Relaxed crystal structures

Zn2SnGeN4 (Pc), relaxed in HSE06:
{"group": "Pn", "cell": {"a": 6.58, "b": 5.653, "c": 5.325, "beta": 89.92}, "sites": [["Zn", "2a", 0.125, 0.825, 0], ["Zn", "2a", 0.8755, 0.6584, 0.4991], ["Sn", "2a", 0.6276, 0.8318, 0.0001], ["Ge", "2a", 0.3762, 0.6692, 0.5008], ["N", "2a", 0.1429, 0.8228, 0.3855], ["N", "2a", 0.6095, 0.8236, 0.3872], ["N", "2a", 0.8758, 0.6406, 0.8847], ["N", "2a", 0.3763, 0.6754, 0.8499]]}

Hg3ZnTe4 (I-42m), relaxed in HSE06:
{"group": "I-42m", "cell": {"a": 6.455, "c": 12.898}, "sites": [["Hg", "2a", 0, 0, 0], ["Hg", "4d", 0, 0.5, 0.25], ["Zn", "2b", 0, 0, 0.5], ["Te", "8i", 0.2387, 0.2387, 0.3799]]}
